Relaxed point defects in Ca3PN (Pnma)

Each is one defect in a periodic cell, named by the atoms that it adds and removes. Nearby atoms may have rearranged, and its site needn't be the most stable one. Unless it was free, the lattice is the bulk crystal's, which may come from another functional.

La in place of one Ca atom (Ca47LaN16P16, charge +1), loosely relaxed in r2SCAN:
80
Lattice="0 0 13.2323 -6.7009 -9.4037 6.6162 6.7009 -9.4037 6.6162" pbc="T T T"
P -0.241 -2.361 3.268
Ca -1.395 -4.968 4.634
Ca 1.988 -4.973 5.209
Ca 0.121 -2.316 6.185
N -0.002 -9.398 6.616
P -3.072 -7.052 6.57
P 3.559 -7.052 6.583
N 0 -4.713 6.614
La -0.066 -7.055 7.037
Ca -1.977 -9.789 8.005
Ca 4.747 -9.735 7.99
Ca -1.974 -4.32 8.006
Ca 1.441 -9.791 8.557
Ca -5.32 -9.723 8.553
Ca 1.435 -4.32 8.562
Ca -3.507 -7.052 9.478
Ca 3.239 -7.055 9.51
P -0.258 -11.759 9.86
N -3.348 -9.4 9.917
N 3.351 -9.414 9.93
N -3.346 -4.704 9.916
P -0.259 -2.346 9.86
P 0.285 -7.057 10.011
Ca 3.487 -11.754 10.372
Ca -3.219 -11.747 10.36
Ca -1.378 -14.414 11.282
Ca -1.39 -9.072 11.299
Ca 5.308 -9.08 11.302
Ca -1.389 -5.036 11.297
Ca 1.96 -14.442 11.861
Ca -4.745 -9.067 11.854
Ca 1.96 -9.073 11.869
Ca 1.959 -5.035 11.866
Ca 0.122 -11.757 12.783
Ca 0.123 -2.353 12.78
N -0.003 -14.109 13.228
N -0.002 -9.404 13.235
P -3.085 -7.054 13.179
P 3.622 -7.055 13.19
N -0.002 -4.705 13.234
N -0.003 -0.003 13.227
P -3.628 -11.764 13.279
P 3.08 -11.754 13.279
Ca -0.147 -16.46 13.653
Ca -0.13 -7.054 13.7
Ca -1.954 -13.776 14.605
Ca -1.968 -9.748 14.586
Ca 4.74 -9.729 14.599
Ca -1.968 -4.361 14.587
Ca 1.38 -13.788 15.171
Ca -5.308 -9.718 15.17
Ca 1.404 -9.74 15.154
Ca 1.4 -4.372 15.157
Ca -3.465 -7.055 16.103
Ca 3.213 -7.052 16.118
N -3.35 -14.098 16.543
P -0.243 -11.747 16.499
N -3.346 -9.407 16.536
N 3.36 -9.409 16.535
N -3.348 -4.702 16.536
P 0.229 -16.456 16.579
P 0.258 -7.057 16.642
Ca -3.214 -11.759 16.99
Ca 3.48 -11.762 16.975
Ca -1.394 -14.433 17.918
Ca -1.399 -9.141 17.868
Ca 5.32 -9.099 17.9
Ca 1.988 -9.138 18.443
Ca 1.959 -14.445 18.469
Ca -4.74 -9.071 18.478
Ca 0.123 -11.795 19.416
N 0.003 -18.801 19.847
N 0.005 -14.119 19.844
P -3.623 -11.764 19.9
P 3.076 -11.753 19.895
Ca -0.121 -16.46 20.3
Ca -1.958 -13.787 21.214
Ca 1.391 -13.796 21.786
P 0.261 -16.459 23.22
N -3.34 -14.099 23.15

La in place of one Ca atom (Ca47LaN16P16, charge +2, atomic moments summing to 0.7 μB), loosely relaxed in r2SCAN:
80
Lattice="0 0 13.2323 -6.7009 -9.4037 6.6162 6.7009 -9.4037 6.6162" pbc="T T T"
P -0.238 -2.369 3.301
Ca -1.404 -4.962 4.623
Ca 2 -4.956 5.201
Ca 0.106 -2.317 6.228
N 0 -9.381 6.624
P -3.051 -7.052 6.57
P 3.539 -7.053 6.579
N 0.005 -4.729 6.623
La -0.052 -7.055 6.965
Ca -1.986 -9.77 8.017
Ca 4.745 -9.732 7.985
Ca -1.983 -4.34 8.017
Ca 1.441 -9.776 8.578
Ca -5.328 -9.726 8.556
Ca 1.436 -4.334 8.582
Ca -3.509 -7.053 9.485
Ca 3.251 -7.055 9.512
P -0.265 -11.759 9.838
P -0.265 -2.35 9.838
N -3.34 -14.097 9.917
N -3.351 -9.398 9.92
N 3.354 -9.413 9.933
N -3.35 -4.707 9.918
P 0.281 -7.055 9.955
Ca 3.479 -11.752 10.37
Ca -3.22 -11.743 10.354
Ca -1.373 -14.413 11.279
Ca -1.383 -9.063 11.295
Ca 5.309 -9.085 11.297
Ca -1.383 -5.045 11.293
Ca 1.966 -14.442 11.867
Ca -4.744 -9.078 11.852
Ca 1.96 -9.067 11.873
Ca 1.961 -5.041 11.87
Ca 0.134 -11.754 12.769
Ca 0.135 -2.356 12.765
N -0.003 -14.106 13.227
N -6.698 -9.402 13.232
N -0.003 -9.403 13.235
P -3.094 -7.055 13.174
P 3.633 -7.055 13.191
N -0.002 -4.706 13.234
N -0.003 -0.006 13.226
P -3.646 -11.771 13.283
P 3.098 -11.759 13.281
Ca -0.155 -16.46 13.649
Ca -0.139 -7.054 13.717
Ca -1.956 -13.78 14.598
Ca -1.973 -9.751 14.577
Ca 4.736 -9.72 14.604
Ca -1.974 -4.36 14.576
Ca 1.373 -13.785 15.173
Ca -5.306 -9.714 15.178
Ca 1.4 -9.742 15.154
Ca 1.397 -4.371 15.155
Ca -3.461 -7.055 16.103
Ca 3.217 -7.052 16.13
N -3.346 -14.1 16.545
P -0.24 -11.743 16.534
N -3.345 -9.408 16.533
N 3.36 -9.411 16.534
N -3.346 -4.701 16.534
P 0.232 -16.453 16.586
P 0.265 -7.056 16.668
Ca -3.222 -11.761 16.987
Ca 3.479 -11.765 16.968
Ca -1.395 -14.427 17.913
Ca -1.407 -9.147 17.857
Ca 5.325 -9.099 17.896
Ca 1.998 -9.155 18.434
Ca 1.962 -14.434 18.468
Ca -4.736 -9.071 18.483
Ca 0.109 -11.793 19.46
N 0.005 -14.113 19.845
P -3.604 -11.757 19.901
P 3.059 -11.744 19.898
Ca -0.113 -16.46 20.28
Ca -1.964 -13.795 21.218
Ca 1.394 -13.799 21.793
P 0.266 -16.457 23.207

La in place of one Ca atom (Ca47LaN16P16, charge -1), relaxed in r2SCAN:
80
Lattice="0 0 13.2323 -6.7009 -9.4037 6.6162 6.7009 -9.4037 6.6162" pbc="T T T"
P -0.231 -2.357 3.241
Ca -1.399 -5.02 4.682
Ca 1.942 -5.035 5.23
Ca 0.13 -2.359 6.167
N -0.005 -9.406 6.62
P 3.6 -7.054 6.569
P -3.122 -7.039 6.61
N -0.005 -4.707 6.615
N -0.001 -0.014 6.625
Ca -0.136 -7.063 7.043
Ca -1.963 -9.731 7.986
Ca 4.75 -9.736 7.99
Ca -1.938 -4.386 7.98
Ca -5.298 -9.694 8.547
Ca 1.394 -9.724 8.547
Ca 1.382 -4.404 8.556
Ca -3.436 -7.089 9.55
Ca 3.235 -7.063 9.505
P -0.259 -11.763 9.858
N -3.344 -9.418 9.93
N 3.35 -9.415 9.917
N -3.341 -4.7 9.942
N 3.343 -4.705 9.913
P -0.247 -2.368 9.882
P 0.245 -7.062 9.969
Ca -3.237 -11.767 10.339
Ca 3.498 -11.762 10.343
Ca -1.411 -14.44 11.262
Ca -1.391 -9.102 11.304
Ca 5.309 -9.099 11.298
Ca -1.353 -5.031 11.318
Ca 1.961 -14.43 11.826
Ca -4.749 -9.105 11.864
Ca 1.977 -9.106 11.865
Ca 1.979 -5.02 11.867
Ca 0.097 -11.743 12.76
Ca 0.141 -2.354 12.813
N -0.01 -14.112 13.223
P 3.098 -11.753 13.25
N 0.003 -9.419 13.218
P -3.076 -7.062 13.159
P 3.588 -7.054 13.192
N 0.012 -4.711 13.231
N -0.001 -0.006 13.225
P -3.599 -11.763 13.271
Ca -0.139 -16.493 13.642
Ca -0.098 -7.069 13.666
Ca -2.004 -13.803 14.596
Ca -1.94 -9.734 14.612
Ca 4.729 -9.743 14.59
Ca -1.939 -4.399 14.615
Ca 1.412 -9.768 15.147
La 1.415 -13.848 15.153
Ca -5.313 -9.734 15.172
Ca 1.391 -4.407 15.169
Ca -3.467 -7.065 16.083
Ca 3.196 -7.072 16.098
P -0.277 -11.708 16.523
N -3.356 -9.407 16.536
N 3.361 -9.418 16.547
N -3.348 -4.716 16.533
N 3.349 -4.72 16.536
P 0.237 -16.488 16.615
P 0.234 -7.054 16.595
Ca -3.229 -11.761 16.984
Ca 3.518 -11.74 17.015
Ca -1.368 -14.407 17.894
Ca -1.386 -9.12 17.9
Ca 5.312 -9.088 17.906
Ca 1.957 -14.429 18.526
Ca -4.73 -9.08 18.477
Ca 1.942 -9.096 18.464
Ca 0.105 -11.761 19.43
N 0.005 -14.118 19.863
P -3.613 -11.759 19.91
P 3.093 -11.775 19.914
Ca -0.15 -16.468 20.277
Ca -1.971 -13.803 21.207
Ca 1.385 -13.792 21.79
P 0.264 -16.466 23.212

La in place of one Ca atom (Ca47LaN16P16, atomic moments summing to 0.3 μB), loosely relaxed in r2SCAN:
80
Lattice="0 0 13.2323 -6.7009 -9.4037 6.6162 6.7009 -9.4037 6.6162" pbc="T T T"
P -0.242 -2.347 3.237
Ca -1.401 -5.022 4.677
Ca 1.941 -5.034 5.222
Ca 0.128 -2.348 6.157
N -0.007 -9.398 6.613
P -3.127 -7.035 6.603
P 3.599 -7.049 6.561
N -0.005 -4.694 6.609
Ca -0.141 -7.053 7.034
Ca -1.962 -9.727 7.982
Ca 4.744 -9.737 7.986
Ca -1.937 -4.373 7.973
Ca -5.302 -9.698 8.543
Ca 1.389 -9.726 8.543
Ca 1.381 -4.385 8.551
Ca -3.439 -7.078 9.542
Ca 3.223 -7.055 9.49
P -0.271 -11.755 9.856
N -3.348 -9.409 9.925
N 3.345 -9.403 9.916
N 3.343 -4.699 9.906
P -0.256 -2.364 9.875
P 0.238 -7.05 9.956
Ca -3.242 -11.759 10.336
Ca 3.492 -11.752 10.338
Ca -1.416 -14.435 11.269
Ca -1.392 -9.082 11.297
Ca 5.306 -9.081 11.291
Ca -1.357 -5.027 11.316
Ca 1.96 -14.435 11.817
Ca -4.752 -9.088 11.859
Ca 1.967 -9.079 11.858
Ca 1.972 -5.018 11.855
Ca 0.098 -11.734 12.754
Ca 0.142 -2.345 12.801
P -3.072 -7.056 13.146
N 0.001 -14.103 13.229
P 3.094 -11.751 13.238
N 0 -9.412 13.217
N 6.695 -9.406 13.235
P 3.596 -7.044 13.179
N 0.012 -4.702 13.226
P -3.61 -11.752 13.263
Ca -0.145 -16.486 13.637
Ca -0.105 -7.059 13.663
Ca -2.005 -13.79 14.589
Ca -1.947 -9.732 14.61
Ca 4.726 -9.743 14.586
Ca -1.941 -4.38 14.609
La 1.393 -13.815 15.176
Ca 1.402 -9.761 15.15
Ca -5.315 -9.734 15.166
Ca 1.39 -4.385 15.165
Ca -3.47 -7.056 16.068
Ca 3.202 -7.064 16.091
N 3.354 -14.09 16.549
P -0.298 -11.687 16.516
N -3.36 -9.397 16.533
N 3.357 -9.41 16.54
N -3.351 -4.708 16.528
N 3.349 -4.713 16.529
P 0.237 -16.499 16.597
P 0.242 -7.042 16.581
Ca -3.236 -11.753 16.981
Ca 3.515 -11.728 17.016
Ca -1.369 -14.412 17.884
Ca -1.387 -9.096 17.893
Ca 5.312 -9.073 17.896
Ca 1.951 -14.43 18.517
Ca -4.738 -9.068 18.469
Ca 1.937 -9.079 18.456
Ca 0.104 -11.752 19.414
N 6.694 -9.402 19.836
N 0.001 -14.111 19.852
P 3.086 -11.767 19.911
P -3.615 -11.75 19.904
Ca -0.152 -16.459 20.285
Ca -1.97 -13.785 21.204
Ca 1.382 -13.774 21.783
P 0.265 -16.452 23.21

La in place of one Ca atom (Ca47LaN16P16, charge +1), relaxed in HSE06:
80
Lattice="0 0 13.2323 -6.7009 -9.4037 6.6162 6.7009 -9.4037 6.6162" pbc="T T T"
P -0.248 -2.338 3.25
Ca -1.399 -5.031 4.683
Ca 1.945 -5.036 5.226
Ca 0.142 -2.35 6.16
P -3.123 -7.02 6.612
P 3.616 -7.04 6.56
N 0.001 -4.697 6.609
Ca -0.129 -7.057 7.041
Ca -1.951 -9.735 7.994
Ca 4.743 -9.746 7.985
Ca -1.902 -4.379 7.995
Ca -5.295 -9.704 8.541
Ca 1.392 -9.738 8.547
Ca 1.386 -4.385 8.549
Ca -3.406 -7.081 9.542
Ca 3.204 -7.06 9.481
P -0.267 -11.761 9.869
N -3.349 -9.406 9.927
N 3.351 -9.404 9.924
N 3.344 -4.706 9.916
P -0.249 -2.361 9.881
P 0.227 -7.048 9.959
Ca -3.242 -11.754 10.346
Ca 3.487 -11.752 10.363
Ca -1.418 -14.425 11.276
Ca -1.395 -9.085 11.305
Ca 5.317 -9.061 11.285
Ca -1.368 -5.019 11.325
Ca 1.95 -14.448 11.8
Ca -4.741 -9.083 11.863
Ca 1.958 -9.074 11.852
Ca 1.956 -5.026 11.856
Ca 0.083 -11.726 12.751
Ca 0.145 -2.345 12.805
N 0.005 -9.409 13.227
N 6.697 -9.403 13.231
P -3.067 -7.057 13.157
P 3.612 -7.058 13.176
N 0.008 -4.702 13.232
N 0.016 -14.1 13.259
P -3.601 -11.754 13.268
P 3.057 -11.792 13.298
Ca -0.14 -16.49 13.622
Ca -0.113 -7.054 13.668
Ca -2.025 -13.804 14.589
Ca 4.736 -9.751 14.591
Ca -1.957 -9.727 14.605
Ca -1.941 -4.365 14.617
La 1.391 -13.786 15.175
Ca -5.311 -9.735 15.166
Ca 1.396 -9.716 15.166
Ca 1.395 -4.378 15.164
Ca -3.47 -7.053 16.072
Ca 3.222 -7.056 16.097
N 3.327 -14.083 16.535
P -0.279 -11.739 16.491
N -3.354 -9.397 16.534
N 3.357 -9.41 16.54
N -3.346 -4.704 16.534
N 3.35 -4.708 16.533
P 0.278 -16.425 16.566
P 0.251 -7.063 16.589
Ca -3.244 -11.754 16.969
Ca 3.537 -11.722 17.027
Ca -1.418 -14.447 17.936
Ca -1.404 -9.08 17.916
Ca 5.317 -9.071 17.902
Ca 1.969 -14.437 18.542
Ca -4.736 -9.066 18.471
Ca 1.954 -9.068 18.475
Ca 0.111 -11.756 19.415
N -0.002 -9.405 19.844
N 6.699 -9.405 19.842
N 0.004 -14.115 19.851
P -3.595 -11.754 19.886
P 3.078 -11.768 19.909
Ca -0.137 -16.462 20.312
Ca -1.957 -13.775 21.224
Ca 1.391 -13.767 21.786
P 0.265 -16.444 23.226

La in place of one Ca atom (Ca47LaN16P16, atomic moments summing to 0.3 μB), relaxed in HSE06:
80
Lattice="0 0 13.2323 -6.7009 -9.4037 6.6162 6.7009 -9.4037 6.6162" pbc="T T T"
P -0.248 -2.348 3.242
Ca -1.403 -5.019 4.677
Ca 1.941 -5.03 5.222
Ca 0.126 -2.35 6.162
N -0.007 -9.398 6.613
P -3.13 -7.022 6.61
P 3.603 -7.046 6.558
N -0.005 -4.697 6.608
Ca -0.138 -7.053 7.035
Ca -1.962 -9.725 7.982
Ca 4.743 -9.733 7.985
Ca -1.931 -4.376 7.98
Ca -5.303 -9.7 8.544
Ca 1.392 -9.722 8.541
Ca 1.382 -4.388 8.549
Ca -3.434 -7.081 9.541
Ca 3.227 -7.053 9.493
P -0.268 -11.758 9.853
N -3.347 -9.41 9.923
N 3.347 -9.403 9.914
N 3.342 -4.697 9.908
P -0.255 -2.358 9.877
P 0.239 -7.053 9.956
Ca -3.241 -11.757 10.333
Ca 3.484 -11.753 10.338
Ca -1.415 -14.434 11.266
Ca -1.397 -9.087 11.3
Ca 5.307 -9.08 11.291
Ca -1.361 -5.025 11.312
Ca 1.957 -14.432 11.813
Ca -4.751 -9.088 11.855
Ca 1.966 -9.085 11.855
Ca 1.97 -5.019 11.855
Ca 0.092 -11.733 12.745
Ca 0.137 -2.346 12.805
N -0.003 -14.101 13.229
N 0.001 -9.414 13.215
N 6.696 -9.408 13.234
P -3.07 -7.056 13.152
P 3.594 -7.049 13.181
N 0.009 -4.704 13.225
P -3.609 -11.752 13.26
P 3.079 -11.763 13.258
Ca -0.144 -16.485 13.634
Ca -0.101 -7.062 13.66
Ca -2.015 -13.788 14.587
Ca -1.945 -9.732 14.611
Ca 4.731 -9.741 14.59
Ca -1.942 -4.383 14.609
Ca 1.404 -9.762 15.147
La 1.393 -13.817 15.169
Ca -5.313 -9.732 15.163
Ca 1.391 -4.386 15.162
Ca -3.472 -7.056 16.072
Ca 3.202 -7.062 16.093
N 3.346 -14.092 16.546
P -0.286 -11.7 16.513
N -3.362 -9.396 16.533
N 3.357 -9.411 16.542
N -3.351 -4.708 16.526
N 3.349 -4.711 16.529
P 0.252 -16.474 16.587
P 0.24 -7.041 16.584
Ca -3.237 -11.75 16.979
Ca 3.517 -11.73 17.021
Ca -1.368 -14.407 17.884
Ca -1.388 -9.1 17.893
Ca 5.31 -9.072 17.901
Ca 1.961 -14.429 18.528
Ca -4.738 -9.066 18.47
Ca 1.939 -9.079 18.459
Ca 0.105 -11.752 19.419
N 6.694 -9.402 19.837
N 0.003 -14.112 19.852
P -3.615 -11.752 19.901
P 3.084 -11.766 19.912
Ca -0.151 -16.46 20.279
Ca -1.969 -13.79 21.203
Ca 1.383 -13.778 21.782
P 0.261 -16.452 23.207

La in place of one Ca atom (Ca47LaN16P16, charge -1), relaxed in HSE06:
80
Lattice="0 0 13.2323 -6.7009 -9.4037 6.6162 6.7009 -9.4037 6.6162" pbc="T T T"
P -0.241 -2.361 3.25
Ca -1.402 -5.023 4.687
Ca 1.944 -5.034 5.229
Ca 0.127 -2.359 6.175
N -0.004 -9.407 6.622
P 3.596 -7.062 6.571
P -3.129 -7.034 6.62
N 0 -4.707 6.615
N 0 -0.015 6.625
Ca -0.133 -7.063 7.038
Ca -1.96 -9.728 7.988
Ca 4.75 -9.734 7.995
Ca -1.932 -4.387 7.984
Ca 1.396 -9.722 8.548
Ca -5.302 -9.697 8.551
Ca 1.385 -4.401 8.556
Ca 3.244 -7.06 9.512
Ca -3.437 -7.089 9.55
P -0.264 -11.767 9.859
N -3.344 -9.418 9.93
N 3.351 -9.413 9.918
N -3.344 -4.702 9.938
N 3.342 -4.701 9.915
P -0.248 -2.366 9.887
P 0.248 -7.061 9.962
Ca -3.242 -11.766 10.333
Ca 3.485 -11.762 10.336
Ca -1.411 -14.442 11.269
Ca -1.391 -9.099 11.302
Ca 5.312 -9.095 11.297
Ca -1.36 -5.031 11.313
Ca 1.961 -14.429 11.823
Ca -4.753 -9.099 11.858
Ca 1.971 -9.106 11.862
Ca 1.975 -5.02 11.863
Ca 0.092 -11.746 12.756
Ca 0.135 -2.355 12.818
N -0.009 -14.113 13.222
N 0 -9.424 13.216
P -3.071 -7.066 13.163
P 3.584 -7.053 13.198
N 0.01 -4.715 13.229
N -0.005 -0.006 13.226
P -3.602 -11.758 13.264
P 3.09 -11.759 13.257
Ca -0.143 -16.491 13.643
Ca -0.09 -7.074 13.662
Ca -2 -13.799 14.6
Ca -1.934 -9.738 14.623
Ca 4.736 -9.741 14.6
Ca -1.939 -4.401 14.613
Ca 1.413 -9.78 15.144
La 1.41 -13.851 15.153
Ca -5.311 -9.732 15.17
Ca 1.392 -4.401 15.166
Ca -3.464 -7.066 16.088
Ca 3.202 -7.074 16.103
P -0.266 -11.719 16.524
N -3.36 -9.406 16.54
N -3.346 -4.717 16.531
N 3.351 -4.721 16.535
P 0.243 -16.476 16.605
N 3.361 -9.419 16.55
P 0.241 -7.042 16.588
Ca -3.228 -11.758 16.983
Ca 3.51 -11.742 17.02
Ca -1.355 -14.399 17.882
Ca -1.38 -9.121 17.896
Ca 5.312 -9.085 17.907
Ca 1.958 -14.425 18.524
Ca -4.738 -9.079 18.476
Ca 1.936 -9.099 18.459
Ca 0.106 -11.762 19.431
N 0.006 -14.118 19.864
P -3.614 -11.76 19.907
P 3.095 -11.768 19.915
Ca -0.147 -16.468 20.268
Ca -1.968 -13.808 21.206
Ca 1.388 -13.795 21.787
P 0.263 -16.465 23.206
